Relaxed surfaces of Zr5CdBi3 (P63/mcm)

Miller indices refer to the conventional cell with roughly a = 9.0 Å, c = 6.0 Å. A slab's termination, or an adsorbate's site, needn't be the most stable one. Unless it was free, the lattice is the bulk crystal's, which may come from another functional.

A (10-10) slab (12 Bi, 4 Cd and 20 Zr atoms), relaxed in r2SCAN:
36
Lattice="5.9851 0 0 0 8.9125 0 0 0 28.5978" pbc="T T F"
Bi 4.489 1.816 7.35
Bi 1.496 7.097 7.35
Zr 0 4.456 8.099
Zr 2.993 4.456 8.099
Zr 1.496 1.38 8.241
Zr 4.489 7.533 8.241
Cd 0 0 10.324
Cd 2.993 0 10.324
Zr 4.489 2.501 10.45
Zr 1.496 6.411 10.45
Bi 1.496 3.373 10.531
Bi 4.489 5.539 10.531
Zr 1.496 1.194 12.574
Zr 4.489 7.718 12.574
Zr 0 4.456 13.062
Zr 2.993 4.456 13.062
Bi 4.489 1.719 13.386
Bi 1.496 7.193 13.386
Bi 1.496 2.737 15.212
Bi 4.489 6.176 15.212
Zr 0 0 15.536
Zr 2.993 0 15.536
Zr 4.489 3.262 16.024
Zr 1.496 5.65 16.024
Bi 4.489 1.083 18.067
Zr 1.496 1.955 18.148
Zr 4.489 6.957 18.148
Bi 1.496 7.83 18.067
Cd 0 4.456 18.274
Cd 2.993 4.456 18.274
Zr 4.489 3.077 20.357
Zr 1.496 5.836 20.357
Zr 0 0 20.499
Zr 2.993 0 20.499
Bi 1.496 2.64 21.248
Bi 4.489 6.272 21.248

A (11-20) slab (18 Bi, 6 Cd and 30 Zr atoms), relaxed in r2SCAN:
54
Lattice="5.9851 0 0 0 15.437 0 0 0 27.8503" pbc="T T F"
Bi 4.489 4.677 7.776
Bi 4.489 10.76 7.776
Zr 1.496 0 7.904
Bi 4.489 0 8.092
Zr 1.496 5.041 8.344
Zr 1.496 10.396 8.344
Cd 0.055 7.718 8.944
Cd 2.938 7.718 8.944
Zr 0.05 2.495 9.583
Zr 2.943 2.495 9.583
Zr 0.05 12.942 9.583
Zr 2.943 12.942 9.583
Zr 4.489 5.743 10.704
Zr 4.489 9.694 10.704
Bi 1.496 0 10.781
Bi 1.496 4.79 11.214
Bi 1.496 10.647 11.214
Zr 4.489 0 11.336
Zr 1.496 7.718 11.8
Bi 4.489 3.02 12.173
Bi 4.489 12.417 12.173
Zr 1.496 2.229 12.807
Zr 1.496 13.208 12.807
Bi 4.489 7.718 12.942
Cd 0 0 13.925
Cd 2.993 0 13.925
Zr 0 5.176 13.925
Zr 2.993 5.176 13.925
Zr 0 10.261 13.925
Zr 2.993 10.261 13.925
Bi 1.496 7.718 14.908
Zr 4.489 2.229 15.043
Zr 4.489 13.208 15.043
Bi 1.496 3.02 15.677
Bi 1.496 12.417 15.677
Zr 4.489 7.718 16.051
Zr 1.496 0 16.514
Bi 4.489 4.79 16.636
Bi 4.489 10.647 16.636
Bi 4.489 0 17.07
Zr 1.496 5.743 17.146
Zr 1.496 9.694 17.146
Zr 3.043 2.495 18.267
Zr 5.935 2.495 18.267
Zr 3.043 12.942 18.267
Zr 5.935 12.942 18.267
Cd 3.047 7.718 18.906
Cd 5.93 7.718 18.906
Zr 4.489 5.041 19.506
Zr 4.489 10.396 19.506
Bi 1.496 0 19.758
Zr 4.489 0 19.947
Bi 1.496 4.677 20.074
Bi 1.496 10.76 20.074

A (0001) slab (24 Bi, 8 Cd and 40 Zr atoms), relaxed in r2SCAN:
72
Lattice="8.9125 0 0 0 15.437 0 0 0 26.9702" pbc="T T F"
Cd 0.032 0.006 7.391
Zr 0.01 5.126 7.829
Zr 4.443 12.879 7.818
Bi 3.434 0.108 8.742
Bi 7.106 2.918 8.741
Bi 2.851 4.749 8.722
Bi 7.84 7.806 8.706
Bi 2.682 10.6 8.71
Bi 7.281 12.403 8.72
Zr 1.166 2.256 9.213
Zr 5.795 5.589 9.238
Zr 1.906 7.632 9.241
Zr 5.634 9.939 9.239
Zr 1.365 13.299 9.208
Zr 6.417 15.31 9.204
Zr 4.45 2.574 10.409
Cd 4.436 7.716 10.446
Zr 0.006 10.289 10.398
Cd 0.018 0.001 10.535
Zr 0.001 5.153 10.546
Zr 4.456 12.855 10.544
Zr 2.537 0.025 11.921
Zr 7.646 2.181 11.917
Zr 3.212 5.558 11.939
Zr 6.949 7.723 11.913
Zr 3.178 9.877 11.918
Zr 7.668 13.223 11.889
Bi 5.542 0.009 12.04
Bi 1.718 2.947 12.04
Bi 1.689 12.489 12.044
Bi 6.134 4.769 12.061
Bi 1.035 7.739 12.064
Bi 6.159 10.635 12.069
Zr 4.463 2.571 13.484
Zr 8.906 5.148 13.486
Cd 4.453 7.73 13.488
Zr 8.908 10.293 13.492
Zr 4.46 12.862 13.478
Cd 0.003 15.426 13.482
Bi 7.235 2.95 14.909
Bi 2.738 4.772 14.93
Bi 7.827 7.709 14.93
Bi 2.767 10.666 14.926
Bi 7.209 12.52 14.901
Bi 3.421 15.416 14.906
Zr 1.244 2.16 15.031
Zr 1.919 7.694 15.05
Zr 5.723 5.538 15.053
Zr 5.701 9.933 15.081
Zr 1.279 13.279 15.052
Zr 6.419 15.432 15.057
Zr 4.455 2.566 16.424
Cd 4.438 7.717 16.435
Zr 0.001 10.3 16.426
Cd 0.02 0.002 16.525
Zr 0.006 5.145 16.562
Zr 4.451 12.866 16.572
Zr 2.55 0.087 17.73
Zr 7.574 2.129 17.732
Zr 7.735 13.216 17.731
Zr 3.29 5.462 17.758
Zr 6.951 7.846 17.766
Zr 3.091 9.856 17.763
Bi 1.605 2.969 18.248
Bi 6.263 4.8 18.23
Bi 1.022 7.61 18.228
Bi 6.088 10.752 18.25
Bi 1.774 12.555 18.261
Bi 5.529 15.349 18.264
Zr 4.446 2.593 19.141
Zr 0.013 10.277 19.152
Cd 4.424 7.713 19.579

A (11-22) slab (30 Bi, 10 Cd and 50 Zr atoms), relaxed in r2SCAN:
90
Lattice="10.7357 0 0 0 15.437 0 0 0 26.2379" pbc="T T F"
Cd 2.11 7.718 7.025
Bi 0.113 0 7.481
Cd 7.745 0 7.485
Bi 10.439 4.835 7.638
Bi 10.439 10.602 7.638
Zr 5.662 2.022 8.056
Bi 4.224 4.701 8.052
Bi 4.224 10.736 8.052
Zr 5.662 13.415 8.056
Zr 1.857 2.559 8.275
Zr 7.376 4.885 8.271
Zr 7.376 10.552 8.271
Zr 1.857 12.877 8.275
Bi 3.579 0 8.489
Zr 4.728 7.718 8.491
Zr 10.297 7.718 8.493
Zr 9.176 2.29 8.886
Zr 9.176 13.147 8.886
Bi 7.516 7.718 9.479
Zr 1.856 5.605 9.808
Zr 1.856 9.832 9.808
Zr 1.223 0 10.462
Zr 6.116 0 10.541
Zr 3.678 2.562 10.583
Bi 6.842 2.976 10.562
Zr 9.089 5.173 10.626
Zr 9.089 10.264 10.626
Bi 6.842 12.461 10.562
Zr 3.678 12.875 10.583
Cd 9.048 0 10.67
Bi 0.601 3.009 10.941
Zr 5.678 5.724 10.942
Cd 3.514 7.718 10.942
Zr 5.678 9.713 10.942
Bi 0.601 12.428 10.941
Bi 0.274 7.718 11.361
Bi 3.648 0 12.44
Zr 8.26 7.718 12.537
Zr 8.904 2.22 12.607
Zr 8.904 13.217 12.607
Bi 3.177 4.89 12.724
Bi 3.177 10.547 12.724
Cd 0 0 13.119
Zr 5.368 2.589 13.119
Zr 0 5.146 13.119
Cd 5.368 7.718 13.119
Zr 0 10.291 13.119
Zr 5.368 12.848 13.119
Bi 7.558 4.89 13.514
Bi 7.558 10.547 13.514
Zr 1.832 2.22 13.631
Zr 1.832 13.217 13.631
Zr 2.476 7.718 13.701
Bi 7.088 0 13.798
Bi 10.462 7.718 14.877
Bi 10.135 3.009 15.297
Zr 5.057 5.724 15.296
Cd 7.222 7.718 15.295
Zr 5.057 9.713 15.296
Bi 10.135 12.428 15.297
Cd 1.688 0 15.568
Zr 1.646 5.173 15.612
Zr 1.646 10.264 15.612
Zr 4.619 0 15.697
Zr 7.057 2.562 15.655
Bi 3.894 2.976 15.675
Bi 3.894 12.461 15.675
Zr 7.057 12.875 15.655
Zr 9.513 0 15.776
Zr 8.879 5.605 16.43
Zr 8.879 9.832 16.43
Bi 3.22 7.718 16.759
Zr 1.56 2.29 17.352
Zr 1.56 13.147 17.352
Bi 7.157 0 17.749
Zr 0.439 7.718 17.745
Zr 6.008 7.718 17.746
Zr 8.879 2.559 17.963
Zr 3.36 4.885 17.967
Zr 3.36 10.552 17.967
Zr 8.879 12.877 17.963
Zr 5.073 2.022 18.182
Bi 6.512 4.701 18.186
Bi 6.512 10.736 18.186
Zr 5.073 13.415 18.182
Bi 0.296 4.835 18.6
Bi 0.296 10.602 18.6
Cd 2.991 0 18.753
Bi 10.622 0 18.757
Cd 8.626 7.718 19.213

A (10-10) slab (12 Bi, 4 Cd and 20 Zr atoms), relaxed in RPBE:
36
Lattice="6.0543 0 0 0 9.0143 0 0 0 28.7461" pbc="T T F"
Bi 4.541 1.835 7.333
Bi 1.514 7.18 7.333
Zr 0 4.507 8.13
Zr 3.027 4.507 8.13
Zr 1.514 1.452 8.246
Zr 4.541 7.563 8.246
Cd 0 0 10.338
Cd 3.027 0 10.338
Zr 4.541 2.545 10.471
Zr 1.514 6.47 10.471
Bi 1.514 3.413 10.586
Bi 4.541 5.601 10.586
Zr 1.514 1.209 12.639
Zr 4.541 7.806 12.639
Zr 0 4.507 13.136
Zr 3.027 4.507 13.136
Bi 4.541 1.742 13.442
Bi 1.514 7.272 13.442
Bi 1.514 2.765 15.304
Bi 4.541 6.25 15.304
Zr 0 0 15.61
Zr 3.027 0 15.61
Zr 4.541 3.299 16.107
Zr 1.514 5.716 16.107
Bi 4.541 1.094 18.16
Bi 1.514 7.92 18.16
Zr 1.514 1.963 18.275
Zr 4.541 7.052 18.275
Cd 0 4.507 18.409
Cd 3.027 4.507 18.409
Zr 4.541 3.055 20.5
Zr 1.514 5.959 20.5
Zr 0 0 20.616
Zr 3.027 0 20.616
Bi 1.514 2.672 21.413
Bi 4.541 6.342 21.413

A (10-10) slab with CO added as an adsorbate (12 Bi, 1 C, 4 Cd, 1 O and 20 Zr atoms), relaxed in RPBE with the first 18 atoms held:
38
Lattice="6.0543 0 0 0 9.0143 0 0 0 28.7461" pbc="T T F"
Bi 4.541 1.835 6.083
Bi 1.514 7.18 6.083
Zr 0 4.507 6.88
Zr 3.027 4.507 6.88
Zr 1.514 1.452 6.996
Zr 4.541 7.563 6.996
Cd 0 0 9.088
Cd 3.027 0 9.088
Zr 4.541 2.545 9.221
Zr 1.514 6.47 9.221
Bi 1.514 3.413 9.336
Bi 4.541 5.601 9.336
Zr 1.514 1.209 11.389
Zr 4.541 7.806 11.389
Zr 0 4.507 11.886
Zr 3.027 4.507 11.886
Bi 4.541 1.742 12.192
Bi 1.514 7.272 12.192
Bi 1.513 2.768 14.035
Bi 4.54 6.24 14.054
Zr 3.028 0.002 14.376
Zr 6.053 0.002 14.376
Zr 4.54 3.266 14.858
Zr 1.513 5.722 14.858
Bi 1.513 7.942 16.931
Bi 4.54 1.078 16.963
Zr 1.512 1.984 16.978
Zr 4.54 7.048 17.026
Cd 3.043 4.504 17.123
Cd 6.035 4.504 17.122
Zr 4.539 3.09 19.273
Zr 1.512 5.948 19.267
Zr 0.029 0.015 19.471
Zr 2.996 0.015 19.471
Bi 1.512 2.808 20.088
Bi 4.539 6.314 20.155
C 1.512 7.5 20.597
O 1.513 8.625 21.245
